Relaxed structures from a DFT study of one N2 molecule in hydrogenated amorphous silicon carbide (SiC:H) with 42% H (modelled as Si40C44H60)

They can include metastable forms, forms that only their symmetry keeps from distorting, and reference structures, such as a clean host or a free molecule. Many lattices were held, and may come from another functional. Learned potentials proposed many of the starting structures, and made any amorphous part.

A cell of the film with one added N2 (44 C, 60 H, 2 N and 40 Si atoms), relaxed in r2SCAN+rVV10:
146
Lattice="10.943 0.0954 0.0464 0.0958 11.2304 -0.11 0.0471 -0.1086 11.5707" pbc="T T T"
H 7.906 10.905 -0.054
H 4.729 2.083 0
Si 9.619 3.125 0.022
Si 8.381 5.749 0.041
H 0.737 7.323 0.023
C 7.88 3.954 0.055
H 7.136 7.872 0.078
H 3.07 1.062 0.169
C 6.863 6.819 0.212
H 5.608 11.006 0.236
Si 4.016 4.331 0.374
H 10.091 9.683 0.362
C 10.867 10.434 0.545
Si 1.591 9.513 0.699
Si 3.063 6.862 0.843
C 1.388 7.667 0.831
H 2.776 3.819 1.035
H 10.587 5.939 1.089
C 4.481 8.05 1.163
C 7.009 1.785 1.488
C 9.568 5.907 1.489
H 10.603 10.985 1.457
H 6.07 1.228 1.615
Si 6.918 3.699 1.673
C 5.335 4.802 1.667
Si 5.818 6.728 1.73
H 0.344 2.865 1.789
C 10.188 2.97 1.807
H 0.909 7.387 1.772
N 8.065 9.384 1.759
H 2.987 5.924 2
H 9.402 6.872 1.968
H 2.906 11.174 1.957
C 2.511 10.175 2.181
H 7.63 1.44 2.328
H 9.846 2.06 2.316
N 7.617 10.161 2.419
H 4.856 4.505 2.609
Si 3.862 8.976 2.646
Si 9.546 4.497 2.723
H 10.264 8.475 2.761
H 1.844 10.291 3.044
H 7.68 7.542 3.06
C 7.779 4.207 3.304
H 4.683 1.063 3.384
C 6.701 7.16 3.384
H 3.152 7.858 3.369
H 9.343 0.146 3.844
C 10.449 8.164 3.792
H 7.816 3.298 3.933
H 10.478 4.78 3.855
H 10.253 7.097 3.895
H 0.581 8.215 3.937
C 4.99 9.649 3.925
H 4.613 5.555 4.001
H 0.172 10.851 3.976
H 2.164 1.406 4.127
H 5.313 2.731 4.32
H 7.549 0.506 4.449
Si 7.003 5.613 4.366
Si 5.114 0.192 4.506
C 10.126 10.997 4.496
Si 6.213 8.484 4.689
C 5.18 5.343 4.917
Si 9.619 9.282 5.019
H 2.653 3.674 5.084
C 6.784 0.622 5.221
H 9.238 5.784 5.226
H 2.471 9.014 5.306
H 2.909 6.636 5.385
H 6.801 1.671 5.522
Si 4.966 3.598 5.464
C 7.784 9.117 5.507
Si 3.879 9.484 5.466
Si 2.509 1.38 5.58
H 9.832 2.269 5.605
C 8.286 5.94 5.755
C 3.842 0.117 5.91
C 3.131 3.162 5.95
H 0.994 5.761 5.853
Si 10.16 0.896 6.08
H 0.285 4.17 6.089
Si 4.215 6.46 6.087
H 1.328 10.818 6.105
C 5.007 8.137 6.234
C 1.053 0.641 6.514
Si 7.419 10.73 6.52
C 0.812 4.983 6.603
Si 8.414 7.708 6.634
H 0.107 7.998 6.727
C 10.11 8.649 6.727
C 6.258 3.65 6.825
Si 7.933 4.546 7.052
H 6.491 2.651 7.203
Si 2.414 4.312 7.321
H 9.997 3.083 7.384
H 0.139 5.384 7.369
C 8.957 0.274 7.454
H 5.306 1.615 7.512
Si 4.528 0.385 7.597
C 3.807 5.552 7.68
C 5.983 10.382 7.822
C 9.108 3.291 7.988
H 1.371 7.095 8.002
Si 5.739 8.481 7.955
H 2.816 9.417 8.046
Si 9.932 9.977 8.102
Si 5.125 4.298 8.189
Si 1.38 0.635 8.342
C 7.468 7.754 8.261
Si 8.685 1.625 8.845
H 0.538 1.751 8.811
H 9.514 3.901 8.803
Si 7.727 5.958 8.81
C 3.226 0.854 8.933
C 1.684 7.309 9.029
C 0.526 10.418 9.016
C 2.151 3.676 9.082
Si 3.407 6.563 9.231
Si 1.889 9.154 9.214
Si 3.74 2.697 9.342
H 1.225 3.146 9.277
Si 8.197 9.144 9.418
C 6.275 4.927 9.495
C 4.85 7.764 9.496
Si 6.563 10.897 9.508
H 2.111 4.578 9.702
H 10.008 5.345 9.737
H 0.953 6.841 9.692
C 7.038 1.494 9.766
H 9.624 7.05 9.939
C 9.201 6.042 9.968
Si 6.539 3.275 10.396
Si 5.571 6.296 10.506
Si 3.469 0.035 10.635
C 9.549 1.437 10.605
H 8.637 8.642 10.741
Si 10.947 0.239 10.775
C 2.737 9.607 10.78
C 5.292 10.555 10.831
C 4.773 2.865 10.936
H 1.219 0.974 10.982
H 10.65 3.949 10.987
C 3.783 5.785 10.956
Si 4.477 8.866 11.005
Si 7.882 1.023 11.416

A cell of the film with one added N2 (44 C, 60 H, 2 N and 40 Si atoms), relaxed in r2SCAN+rVV10:
146
Lattice="10.943 0.0954 0.0464 0.0958 11.2304 -0.11 0.0471 -0.1086 11.5707" pbc="T T T"
Si 9.644 3.029 0.033
Si 8.436 5.666 0.037
H 0.788 7.241 -0.001
H 3.116 1.005 0.147
C 7.918 3.877 0.051
H 7.22 7.818 0.088
H 7.948 10.799 0.068
C 6.933 6.762 0.193
H 5.656 10.94 0.204
Si 4.062 4.298 0.32
H 10.118 9.605 0.385
C 10.908 10.349 0.541
Si 1.638 9.437 0.676
Si 3.141 6.828 0.768
C 1.448 7.588 0.799
H 2.795 3.801 0.93
H 10.638 5.826 1.116
C 4.549 8.014 1.112
H 10.667 10.918 1.449
C 7.01 1.707 1.477
C 9.612 5.804 1.501
H 6.058 1.165 1.563
C 5.364 4.752 1.631
Si 6.927 3.623 1.654
Si 5.865 6.677 1.693
H 0.992 7.298 1.748
H 0.34 2.732 1.823
C 10.185 2.863 1.827
H 3.142 5.897 1.905
H 2.94 11.107 1.933
H 9.449 6.768 1.982
C 2.558 10.102 2.157
H 7.6 1.333 2.329
H 9.818 1.956 2.325
H 4.874 4.459 2.568
Si 3.929 8.919 2.605
Si 9.528 4.39 2.73
H 10.224 8.432 2.709
H 7.709 7.548 2.994
H 1.895 10.208 3.024
N 2.018 4.09 3.248
C 7.762 4.129 3.284
C 6.751 7.12 3.341
H 3.242 7.783 3.325
H 4.706 1.019 3.373
N 1.663 5.136 3.399
C 10.462 8.122 3.731
H 9.391 0.088 3.812
H 10.277 7.054 3.845
H 0.601 8.178 3.823
H 7.789 3.23 3.926
H 10.357 4.649 3.931
C 5.052 9.603 3.883
H 4.655 5.48 3.974
H 0.221 10.802 3.952
H 2.226 1.359 4.133
H 5.352 2.665 4.312
Si 7.043 5.565 4.333
H 7.585 0.359 4.38
Si 5.157 0.141 4.48
C 10.175 10.948 4.47
Si 6.27 8.438 4.65
C 5.225 5.282 4.891
Si 9.666 9.23 4.984
H 2.728 3.581 5.14
C 6.845 0.55 5.165
H 9.28 5.731 5.19
H 2.534 8.949 5.254
H 6.915 1.61 5.418
H 2.955 6.583 5.375
Si 3.939 9.422 5.429
Si 5.027 3.535 5.459
C 7.837 9.062 5.479
Si 2.568 1.312 5.583
H 9.89 2.222 5.595
C 8.331 5.881 5.724
C 3.898 0.045 5.892
H 1.037 5.73 5.902
C 3.211 3.075 5.994
Si 10.211 0.843 6.059
H 0.357 4.116 6.066
Si 4.269 6.403 6.06
H 1.372 10.754 6.096
C 5.067 8.078 6.198
C 1.101 0.578 6.503
Si 7.473 10.676 6.488
C 0.873 4.915 6.614
Si 8.47 7.649 6.602
H 0.165 7.943 6.688
C 10.166 8.591 6.689
C 6.328 3.588 6.806
Si 7.999 4.485 7.031
H 6.56 2.585 7.174
Si 2.48 4.248 7.329
C 9.007 0.215 7.431
H 10.061 3.015 7.4
H 0.194 5.271 7.397
H 5.358 1.554 7.486
Si 4.581 0.322 7.576
C 3.876 5.493 7.654
C 6.044 10.323 7.791
Si 5.805 8.425 7.918
C 9.163 3.223 7.989
H 1.437 7.043 7.963
H 2.866 9.371 8.019
Si 9.985 9.915 8.071
Si 5.193 4.237 8.17
C 7.533 7.692 8.235
Si 1.425 0.577 8.33
Si 8.735 1.551 8.841
H 0.589 1.695 8.805
H 9.555 3.834 8.81
Si 7.803 5.896 8.792
C 3.277 0.797 8.91
C 1.751 7.253 8.99
C 0.572 10.355 8.998
C 2.214 3.624 9.089
Si 3.479 6.518 9.188
Si 1.941 9.097 9.187
Si 3.798 2.637 9.323
H 1.287 3.092 9.279
Si 8.255 9.084 9.393
C 6.347 4.864 9.474
C 4.919 7.72 9.456
Si 6.612 10.837 9.48
H 2.179 4.521 9.715
H 10.08 5.28 9.734
H 1.027 6.774 9.653
C 7.089 1.417 9.764
C 9.267 5.97 9.97
H 9.685 6.98 9.958
Si 6.594 3.207 10.382
Si 5.648 6.252 10.466
Si 3.514 -0.021 10.611
C 9.58 1.342 10.611
H 8.699 8.583 10.717
Si 10.986 0.153 10.769
C 2.786 9.547 10.755
C 5.338 10.504 10.795
C 4.825 2.811 10.913
C 3.859 5.745 10.896
H 1.255 0.89 10.984
H 10.69 3.846 11.009
Si 4.537 8.819 10.965
Si 7.913 0.912 11.431
H 4.814 1.931 11.561

A cell of the film with one added N2 (44 C, 60 H, 2 N and 40 Si atoms), relaxed in r2SCAN+rVV10:
146
Lattice="10.943 0.0954 0.0464 0.0958 11.2304 -0.11 0.0471 -0.1086 11.5707" pbc="T T T"
H 7.885 10.93 -0.072
Si 9.588 3.15 0.017
Si 8.349 5.775 0.044
H 0.702 7.343 0.014
C 7.849 3.979 0.054
H 7.102 7.903 0.092
H 3.032 1.087 0.158
C 6.832 6.847 0.217
H 5.563 11.041 0.219
Si 3.985 4.351 0.37
H 10.042 9.708 0.38
C 10.826 10.456 0.547
Si 1.552 9.533 0.696
Si 3.027 6.882 0.837
C 1.352 7.687 0.824
H 2.744 3.841 1.029
H 10.553 5.971 1.096
C 4.444 8.07 1.161
C 6.978 1.805 1.481
C 9.534 5.935 1.495
H 10.574 11.014 1.459
H 6.034 1.255 1.595
Si 6.888 3.719 1.671
C 5.303 4.821 1.665
Si 5.78 6.747 1.729
H 0.314 2.89 1.784
C 10.158 2.994 1.802
H 0.875 7.405 1.764
N 7.092 9.99 1.872
H 2.872 11.193 1.95
H 2.951 5.944 1.993
H 9.368 6.897 1.983
N 8.097 9.691 2.247
C 2.475 10.195 2.177
H 7.597 1.446 2.319
H 9.817 2.084 2.312
H 4.823 4.523 2.605
Si 3.823 8.993 2.644
Si 9.515 4.518 2.722
H 10.315 8.459 2.798
H 1.809 10.314 3.04
H 7.642 7.567 3.051
C 7.748 4.226 3.302
H 4.641 1.075 3.374
C 6.667 7.177 3.38
H 3.109 7.876 3.364
H 9.319 0.14 3.833
C 10.469 8.151 3.832
H 7.787 3.317 3.93
H 10.446 4.796 3.855
H 10.265 7.085 3.935
C 4.951 9.661 3.927
H 4.582 5.57 3.999
H 0.594 8.197 4.015
H 0.148 10.856 3.974
H 2.129 1.429 4.123
H 5.283 2.743 4.322
H 7.509 0.445 4.403
Si 6.973 5.632 4.364
Si 5.072 0.205 4.497
C 10.101 11 4.492
Si 6.179 8.499 4.69
C 5.151 5.358 4.915
Si 9.598 9.284 5.017
H 2.624 3.695 5.082
C 6.76 0.618 5.183
H 9.206 5.805 5.227
H 2.436 9.028 5.314
H 6.816 1.678 5.443
H 2.881 6.653 5.381
Si 4.937 3.614 5.464
C 7.757 9.129 5.5
Si 3.845 9.499 5.468
Si 2.474 1.4 5.576
H 9.797 2.279 5.588
C 8.254 5.959 5.755
C 3.807 0.136 5.903
C 3.1 3.181 5.948
H 0.965 5.783 5.85
Si 10.127 0.908 6.07
H 0.256 4.191 6.084
Si 4.185 6.477 6.085
H 1.296 10.836 6.101
C 4.976 8.153 6.234
C 1.019 0.659 6.509
Si 7.389 10.746 6.507
C 0.783 5.004 6.6
Si 8.382 7.726 6.635
C 10.075 8.666 6.736
C 6.23 3.667 6.824
H 11.015 8.11 6.788
Si 7.903 4.567 7.05
H 6.466 2.666 7.195
Si 2.383 4.332 7.319
C 8.922 0.294 7.447
H 9.965 3.099 7.366
H 0.109 5.405 7.364
H 5.273 1.636 7.498
Si 4.494 0.406 7.588
C 3.777 5.571 7.677
C 5.952 10.404 7.81
C 9.083 3.313 7.977
H 1.345 7.116 7.996
Si 5.708 8.503 7.954
H 2.782 9.44 8.044
Si 9.896 9.998 8.103
Si 5.097 4.317 8.187
Si 1.344 0.656 8.337
C 7.434 7.776 8.263
Si 8.655 1.649 8.835
H 0.505 1.774 8.805
H 9.498 3.922 8.789
Si 7.696 5.979 8.81
C 3.192 0.876 8.923
C 1.654 7.329 9.024
C 0.491 10.44 9.014
C 2.121 3.697 9.08
Si 3.377 6.584 9.228
Si 1.854 9.175 9.211
Si 3.709 2.717 9.339
H 1.196 3.166 9.275
Si 8.159 9.169 9.419
C 6.243 4.952 9.495
C 4.817 7.788 9.494
Si 6.527 10.924 9.499
H 2.08 4.599 9.7
H 9.977 5.372 9.739
H 0.921 6.858 9.683
C 7.007 1.521 9.757
H 9.59 7.076 9.939
C 9.169 6.068 9.971
Si 6.508 3.299 10.393
Si 5.541 6.323 10.505
Si 3.43 0.058 10.625
C 9.519 1.464 10.597
Si 10.911 0.259 10.774
H 8.592 8.675 10.75
C 2.7 9.63 10.778
C 5.252 10.583 10.815
C 4.743 2.886 10.933
H 1.184 0.989 10.985
H 10.619 3.977 10.986
C 3.753 5.807 10.952
Si 4.442 8.892 11.003
Si 7.851 1.049 11.405
H 4.747 1.996 11.568

A cell of the film with one added N2 (44 C, 60 H, 2 N and 40 Si atoms), relaxed in r2SCAN+rVV10:
146
Lattice="11.4474 0.0899 0.2457 0.0923 10.924 -0.1013 0.2457 -0.1011 11.2469" pbc="T T T"
C 1.904 2.482 0.132
Si 3.045 0.986 0.238
H 6.274 9.364 0.373
C 2.137 10.403 0.441
H 2.726 6.072 0.463
H 2.813 9.548 0.478
C 3.373 5.216 0.671
H 5.392 0.633 0.942
C 10.578 2.06 1.036
H 7.351 2.744 1.02
C 9.473 5.047 0.984
Si 5.147 5.777 1.034
C 8.631 8.081 0.958
Si 10.485 8.669 0.986
H 10.478 5.45 1.173
H 4.8 7.136 1.444
H 11.305 7.501 1.415
Si 9.54 0.554 1.523
C 4.483 0.971 1.455
Si 0.739 2.522 1.661
H 3.069 4.883 1.674
H 5.536 3.566 1.806
H 4.694 1.935 1.92
H 9.031 4.848 1.974
Si 1.21 10.413 2.044
H 7.132 10.005 2.139
C 10.802 10.125 2.155
H 4.293 0.251 2.26
H 0.687 3.876 2.277
C 5.686 4.52 2.329
H 2.092 8.133 2.344
H 7.246 1.082 2.382
H 6.765 4.582 2.515
H 5.5 8.162 2.585
Si 7.753 8.763 2.637
H 6.487 6.736 2.747
C 8.251 1.145 2.813
C 1.31 1.208 2.872
H 8.483 2.211 2.921
C 2.169 9.056 2.937
H 3.226 9.355 2.909
H 2.372 1.394 3.09
C 6.306 7.722 3.176
H 10.779 7.918 3.534
H 8.637 6.196 3.6
H 3.407 5.06 3.676
H 0.798 1.312 3.831
H 4.46 1.973 3.942
Si 4.757 4.48 3.944
Si 10.489 9.332 3.852
H 7.901 3.529 4.028
H 1.939 8.805 3.969
H 10.617 4.393 4.104
H 0.824 6.875 4.081
C 8.683 9.394 4.184
Si 8.279 0.42 4.561
H 10.559 1.484 4.574
H 5.032 9.914 4.629
C 4.588 2.751 4.7
C 8.751 6.276 4.69
Si 5.566 7.363 4.868
H 4.15 7.833 4.931
C 0.424 6.537 5.036
C 7.72 3.509 5.107
Si 10.451 5.453 5.152
C 5.602 5.552 5.212
H 0.94 9.97 5.18
C 9.832 1.362 5.381
H 1.999 2.109 5.402
Si 8.425 7.972 5.449
H 1.201 5.967 5.549
C 11.363 9.682 5.536
Si 6.181 2.505 5.637
Si 7.417 5.273 5.554
H 2.69 5.117 5.673
C 6.747 0.715 5.756
Si 5.844 9.996 5.88
Si 3.208 2.701 6.031
Si 9.221 3.015 6.107
C 6.656 8.222 6.117
H 8.193 9.959 6.272
Si 11.346 8.017 6.449
C 3.069 4.496 6.486
Si 10.306 0.025 6.629
C 10.265 4.562 6.802
Si 4.832 4.965 6.836
C 9.567 7.742 6.961
C 8.738 10.396 7.095
H 0.849 2.754 7.292
C 5.766 3.367 7.303
H 2.461 4.661 7.375
C 7.62 5.668 7.432
H 4.311 8.887 7.353
C 4.822 9.854 7.428
Si 7.553 0.919 7.458
H 1.665 6.903 7.527
H 4.053 10.606 7.558
C 8.485 2.528 7.671
C 0.932 7.689 7.746
H 2.899 0.919 7.846
C 3.419 1.873 7.752
Si 9.364 6.044 7.769
Si 6.579 7.252 7.812
H 4.025 6.989 7.907
H 1.518 8.594 7.956
Si 7.31 3.95 8.13
Si 11.459 3.917 8.123
C 4.924 6.382 8.057
H 0.402 0.623 8.249
Si 8.876 8.97 8.2
H 2.774 2.559 8.331
H 0.858 4.956 8.311
C 10.811 0.397 8.387
Si 5.102 2.188 8.608
Si 9.691 1.841 8.886
Si 5.921 9.982 8.948
C 6.475 0.818 8.983
H 2.068 10.138 8.969
H 4.847 5.962 9.066
C 7.262 8.595 9.107
H 2.709 4.344 9.493
C 9.88 6.322 9.623
Si 11.541 7.381 9.641
Si 10.19 10.079 9.649
C 10.84 3.042 9.742
H 10.375 5.366 9.868
N 3.101 7.853 10.004
H 3.839 0.721 10.119
H 5.082 9.831 10.148
Si 7.963 1.171 10.24
H 1 6.401 10.176
H 6.541 6.393 10.248
Si 1.282 10.263 10.227
C 5.03 3.099 10.262
Si 6.773 3.962 10.356
Si 0.541 1.726 10.506
N 4.113 7.75 10.454
C 11.411 9.023 10.546
Si 3.308 3.754 10.72
H 5.229 2.299 10.986
Si 7.855 9.071 11.001
C 8.929 10.674 11.02
C 6.869 5.72 11.054
C 7.95 2.772 11.234
Si 8.744 6.276 11.317
Si 9.802 3.283 11.381

A cell of the film with one added N2 (44 C, 60 H, 2 N and 40 Si atoms), relaxed in r2SCAN+rVV10:
146
Lattice="11.4474 0.0899 0.2457 0.0923 10.924 -0.1013 0.2457 -0.1011 11.2469" pbc="T T T"
C 1.921 2.478 0.09
Si 3.05 0.965 0.25
H 6.25 9.435 0.342
C 3.469 5.269 0.419
H 2.798 9.498 0.489
C 2.143 10.379 0.487
Si 5.197 5.8 0.928
H 5.366 0.545 0.973
C 10.577 2.05 1.008
H 7.345 2.715 1.009
C 9.472 5.018 0.977
C 8.582 8.078 0.951
Si 10.437 8.675 0.99
H 10.481 5.401 1.179
H 4.874 7.208 1.218
H 3.029 5.111 1.41
H 11.116 7.433 1.378
Si 9.557 0.543 1.529
C 4.484 0.97 1.47
Si 0.722 2.606 1.586
N 2.016 7.401 1.693
H 5.483 3.614 1.762
H 4.758 1.949 1.864
H 9.021 4.811 1.962
H 0.633 3.996 2.097
Si 1.234 10.51 2.103
H 7.083 9.981 2.164
C 10.833 10.111 2.189
H 4.264 0.317 2.322
C 5.657 4.564 2.289
N 1.623 6.558 2.302
H 7.257 1.055 2.369
H 6.74 4.59 2.468
H 5.455 8.104 2.585
Si 7.715 8.734 2.637
C 8.257 1.12 2.812
C 1.273 1.358 2.825
H 6.46 6.691 2.76
H 3.257 9.304 2.828
H 8.484 2.186 2.927
H 2.332 1.535 3.061
C 6.27 7.68 3.177
C 2.335 9.587 3.349
H 10.806 7.886 3.547
H 8.638 6.172 3.605
H 3.388 5.044 3.652
H 0.751 1.459 3.78
H 1.958 8.688 3.833
H 4.461 1.966 3.907
Si 4.746 4.483 3.924
Si 10.488 9.298 3.867
H 7.896 3.519 4.019
H 10.655 4.399 4.1
H 2.619 10.286 4.145
H 0.85 6.868 4.205
C 8.674 9.353 4.178
Si 8.276 0.387 4.557
H 10.556 1.439 4.575
H 5.081 9.862 4.58
C 4.592 2.742 4.667
C 8.749 6.247 4.697
Si 5.554 7.34 4.879
H 4.139 7.814 4.954
C 7.714 3.487 5.098
C 0.412 6.515 5.131
Si 10.45 5.433 5.167
C 5.586 5.53 5.227
H 0.92 9.92 5.213
C 9.825 1.328 5.38
H 2.007 2.079 5.381
Si 8.422 7.939 5.458
Si 6.175 2.484 5.619
H 2.695 5.088 5.648
Si 7.409 5.25 5.559
C 11.34 9.646 5.557
C 6.74 0.688 5.746
H 1.167 5.933 5.66
Si 5.848 9.964 5.855
Si 3.216 2.677 6.005
Si 9.209 2.98 6.102
C 6.655 8.189 6.122
H 8.19 9.92 6.271
C 3.059 4.47 6.47
Si 11.331 8.006 6.502
Si 10.385 10.919 6.533
C 10.248 4.525 6.804
Si 4.81 4.949 6.862
C 9.554 7.712 6.984
C 8.729 10.361 7.096
H 0.853 2.733 7.281
C 5.756 3.337 7.292
H 2.425 4.625 7.342
H 4.294 8.848 7.296
C 7.611 5.639 7.441
C 4.805 9.813 7.382
Si 7.535 0.872 7.455
H 1.675 6.918 7.543
H 4.035 10.562 7.519
C 3.427 1.825 7.717
C 8.468 2.483 7.661
H 2.9 0.874 7.795
Si 9.36 6.015 7.783
Si 6.566 7.225 7.822
C 0.947 7.702 7.781
H 4.002 6.997 7.989
H 1.536 8.605 7.989
Si 7.304 3.91 8.114
Si 11.453 3.889 8.111
C 4.899 6.377 8.109
H 0.399 0.591 8.245
Si 8.861 8.943 8.212
H 2.779 2.507 8.296
H 0.847 4.936 8.296
C 10.807 0.366 8.388
Si 5.108 2.13 8.582
Si 9.68 1.809 8.876
Si 5.871 9.908 8.93
C 6.455 0.746 8.983
H 2.111 10.076 9.032
H 4.845 5.975 9.13
C 7.249 8.565 9.109
H 2.754 4.222 9.365
C 9.916 6.303 9.634
Si 10.189 10.055 9.65
C 10.832 3.016 9.722
Si 11.569 7.376 9.669
H 10.408 5.346 9.88
H 3.846 0.664 10.136
H 4.962 9.638 10.072
Si 7.957 1.129 10.235
C 5.061 3.027 10.23
H 6.613 6.34 10.18
H 1.075 6.433 10.199
Si 6.79 3.909 10.33
Si 1.292 10.24 10.265
Si 0.547 1.703 10.481
Si 3.352 3.703 10.622
C 11.407 9.016 10.568
H 5.25 2.228 10.955
C 6.928 5.674 10.996
Si 7.83 9.07 10.994
C 8.939 10.651 11.023
C 7.95 2.731 11.223
H 3.19 6.03 11.244
Si 8.766 6.258 11.306
Si 9.793 3.256 11.359

A cell of the film with one added N2 (44 C, 60 H, 2 N and 40 Si atoms), relaxed in r2SCAN+rVV10:
146
Lattice="11.4474 0.0899 0.2457 0.0923 10.924 -0.1013 0.2457 -0.1011 11.2469" pbc="T T T"
H 2.905 6.191 0.061
C 1.915 2.418 0.154
Si 3.057 0.912 0.275
H 6.26 9.318 0.398
H 2.81 9.423 0.408
C 2.154 10.306 0.431
C 3.382 5.334 0.555
H 5.372 0.527 1.036
C 10.552 1.937 0.968
C 9.492 4.977 1.001
Si 5.16 5.817 1.01
C 8.618 8.026 0.988
Si 10.473 8.612 0.999
H 7.368 2.698 1.06
H 10.498 5.377 1.185
H 4.874 7.237 1.274
H 11.293 7.439 1.418
Si 9.519 0.476 1.519
C 4.467 0.913 1.524
Si 0.665 2.427 1.602
H 2.918 5.285 1.553
H 4.703 1.89 1.949
H 5.413 3.619 1.862
H 0.383 3.811 2.029
H 9.055 4.779 1.994
Si 1.203 10.332 2.029
H 7.107 9.958 2.162
C 10.79 10.06 2.164
H 4.249 0.234 2.357
H 7.248 1.061 2.397
C 5.629 4.575 2.364
H 2.096 8.07 2.38
H 6.718 4.575 2.508
H 5.444 8.117 2.655
Si 7.721 8.717 2.67
C 1.259 1.142 2.84
C 8.254 1.108 2.827
H 6.434 6.693 2.815
H 8.505 2.171 2.928
H 3.216 9.307 2.936
C 2.161 9.002 2.96
H 2.311 1.353 3.075
C 6.263 7.685 3.233
N 1.91 3.822 3.584
H 10.735 7.872 3.563
H 8.575 6.17 3.654
H 0.733 1.206 3.796
H 3.501 5.305 3.806
Si 10.462 9.292 3.867
H 4.435 2.031 3.977
Si 4.764 4.55 4.027
H 1.919 8.77 3.994
H 7.871 3.526 4.073
H 10.484 4.421 4.084
H 0.8 6.85 4.107
C 8.656 9.369 4.212
N 1.256 3.799 4.489
Si 8.26 0.399 4.584
H 10.539 1.469 4.602
H 5.038 9.882 4.649
C 4.569 2.795 4.748
C 8.71 6.271 4.74
Si 5.555 7.354 4.947
H 4.136 7.814 5.014
C 0.389 6.519 5.06
C 7.7 3.501 5.154
Si 10.4 5.447 5.176
H 0.915 9.951 5.189
C 5.606 5.555 5.334
C 9.811 1.342 5.408
Si 8.403 7.96 5.493
C 11.339 9.659 5.547
H 2.107 1.895 5.561
Si 7.41 5.262 5.635
H 1.163 5.957 5.585
Si 6.163 2.508 5.687
C 6.723 0.708 5.788
H 2.691 5.11 5.83
Si 5.83 9.984 5.912
Si 3.247 2.651 6.142
Si 9.2 2.991 6.143
C 6.648 8.217 6.178
H 8.167 9.939 6.299
Si 11.33 8.002 6.472
Si 10.376 10.921 6.546
C 3.075 4.451 6.609
C 10.24 4.54 6.822
Si 4.827 4.955 6.959
C 9.559 7.718 6.998
C 8.717 10.37 7.12
H 0.843 2.732 7.276
C 5.764 3.343 7.38
H 4.29 8.866 7.359
C 4.802 9.829 7.448
Si 7.529 0.887 7.497
H 2.48 4.597 7.51
C 7.615 5.65 7.508
H 1.648 6.852 7.513
H 4.034 10.578 7.592
C 8.473 2.491 7.71
Si 9.366 6.02 7.813
C 0.942 7.657 7.75
H 2.921 0.887 7.944
C 3.451 1.835 7.856
Si 6.568 7.237 7.877
H 4.005 7.011 8.044
H 1.559 8.543 7.955
Si 11.453 3.889 8.12
Si 7.315 3.919 8.189
C 4.903 6.395 8.186
Si 8.861 8.946 8.227
H 0.396 0.575 8.253
H 0.846 4.929 8.317
C 10.803 0.351 8.404
H 2.805 2.531 8.42
Si 5.119 2.151 8.695
Si 9.687 1.796 8.91
C 6.46 0.758 9.042
Si 5.882 9.916 8.985
H 2.099 10.032 8.971
C 7.26 8.562 9.145
H 4.843 6.018 9.215
H 2.712 4.236 9.509
C 10.849 3.003 9.737
C 9.92 6.283 9.659
Si 11.572 7.353 9.655
Si 10.18 10.036 9.671
H 10.412 5.323 9.895
H 4.994 9.637 10.14
H 3.889 0.66 10.173
H 6.605 6.329 10.248
H 1.096 6.423 10.172
Si 1.302 10.205 10.216
Si 7.96 1.114 10.275
C 5.044 3.062 10.345
Si 6.785 3.911 10.409
Si 0.559 1.662 10.469
C 11.408 8.987 10.561
Si 3.314 3.721 10.767
Si 7.838 9.015 11.025
C 8.91 10.606 11.044
H 5.24 2.266 11.074
C 6.909 5.67 11.073
C 7.953 2.716 11.268
Si 8.769 6.221 11.347
Si 9.805 3.215 11.381
